Relaxed structures: AlAs/Al0.5625Ga0.4375As on Al0.25Ga0.75As(001)

Each layer is strained to the substrate's lattice, and an alloy is one quasirandom cell.

Bulk Al0.5625Ga0.4375As, strained in its (001) plane (9 Al, 16 As and 7 Ga atoms), relaxed in r2SCAN+rVV10:
32
Lattice="7.9974 0 0 0 7.9974 0 0 0 11.3254" pbc="T T T"
Al 4 -0.001 0.713
Al 0 4 0.705
Ga 4 4 0.711
Al -0.001 7.996 0.71
As 1.999 0.001 2.125
As 5.999 0 2.125
As 1.997 3.998 2.121
As 6.001 3.999 2.122
Al 2.001 2.002 3.54
Ga 5.997 2.002 3.542
Ga 2.001 5.994 3.539
Ga 5.996 5.995 3.54
As 0.001 1.999 4.955
As 3.998 1.997 4.956
As 0 6 4.954
As 3.999 6 4.956
Al 4 0 6.372
Al 7.996 0 6.372
Ga 4 4 6.366
Ga 7.996 4 6.366
As 2 0.001 7.785
As 5.997 0.001 7.786
As 1.999 3.998 7.785
As 5.998 3.997 7.785
Al 1.999 2 9.201
Al 5.999 1.999 9.204
Al 1.998 5.998 9.198
Ga 5.997 5.996 9.201
As 0.001 2 10.619
As 3.998 1.998 10.618
As 0.001 5.998 10.618
As 3.997 5.999 10.617

A superlattice of the two layers (37 Al, 48 As and 11 Ga atoms), relaxed in r2SCAN:
96
Lattice="7.9974 0 0 0 7.9974 0 0 0 34.0114" pbc="T T T"
Al 4 0.001 0.713
Al 7.996 0.001 0.711
Al 4 3.998 0.713
Al 7.996 3.998 0.713
As 1.999 0 2.129
As 1.999 3.999 2.13
As 5.998 4 2.131
As 5.998 7.996 2.131
Al 1.999 1.999 3.548
Al 5.998 1.999 3.548
Al 1.999 5.998 3.548
Al 5.998 5.998 3.549
As 0 1.999 4.966
As 3.999 1.999 4.966
As 0 5.998 4.967
As 3.998 5.998 4.967
Al 0 0 6.385
Al 3.999 0 6.385
Al 0 3.999 6.385
Al 3.999 3.999 6.385
As 1.999 0 7.803
As 5.998 0 7.803
As 1.999 3.999 7.803
As 5.998 3.999 7.803
Al 1.999 1.999 9.221
Al 5.998 1.999 9.221
Al 1.999 5.998 9.221
Al 5.998 5.998 9.221
As 0 1.999 10.64
As 3.999 1.999 10.639
As 0 5.998 10.64
As 3.999 5.998 10.639
Al 0 0 12.059
Al 3.999 0 12.057
Al 0 3.999 12.058
Al 3.999 3.999 12.058
As 2 0 13.477
As 5.997 0 13.477
As 1.999 3.999 13.476
As 5.998 3.998 13.475
Al 1.999 2 14.895
Al 5.998 2 14.895
Al 1.999 5.997 14.895
Al 5.998 5.997 14.893
As 0 1.998 16.312
As 3.999 1.996 16.311
As 4 6.001 16.31
As 7.996 6 16.31
Al 0.001 4.001 17.723
Ga 3.999 4 17.729
Al 0.001 7.996 17.73
Al 3.998 7.996 17.734
As 1.999 0.003 19.145
As 5.998 0 19.143
As 1.996 3.996 19.142
As 6.001 3.998 19.141
Al 2.001 2.002 20.561
Ga 5.997 2.002 20.562
Ga 2.001 5.995 20.558
Ga 5.996 5.995 20.56
As 0.002 1.998 21.976
As 3.998 1.996 21.978
As 0 6.001 21.976
As 3.999 6.001 21.977
Al 4 0 23.395
Al 7.996 0 23.395
Ga 4 4 23.387
Ga 7.996 4 23.387
As 2 0.001 24.808
As 5.998 0.002 24.809
As 1.999 3.998 24.808
As 5.998 3.996 24.808
Al 1.999 2 26.224
Al 5.998 1.999 26.229
Al 1.998 5.997 26.22
Ga 5.997 5.995 26.223
As 0.001 2 27.642
As 3.998 1.998 27.641
As 0.002 5.998 27.641
As 3.996 6 27.64
Al 3.999 -0.001 29.062
Al 0 4.001 29.054
Ga 4 4.001 29.059
Al 0 7.996 29.058
As 1.999 0.002 30.471
As 5.999 0 30.471
As 1.997 3.997 30.473
As 6.001 3.999 30.473
Al 2.001 1.999 31.89
Ga 5.997 2 31.892
Ga 2.001 5.997 31.889
Ga 5.996 5.998 31.891
As 0.003 2.001 33.308
As 3.996 1.999 33.31
As 0 5.997 33.31
As 3.999 5.998 33.312
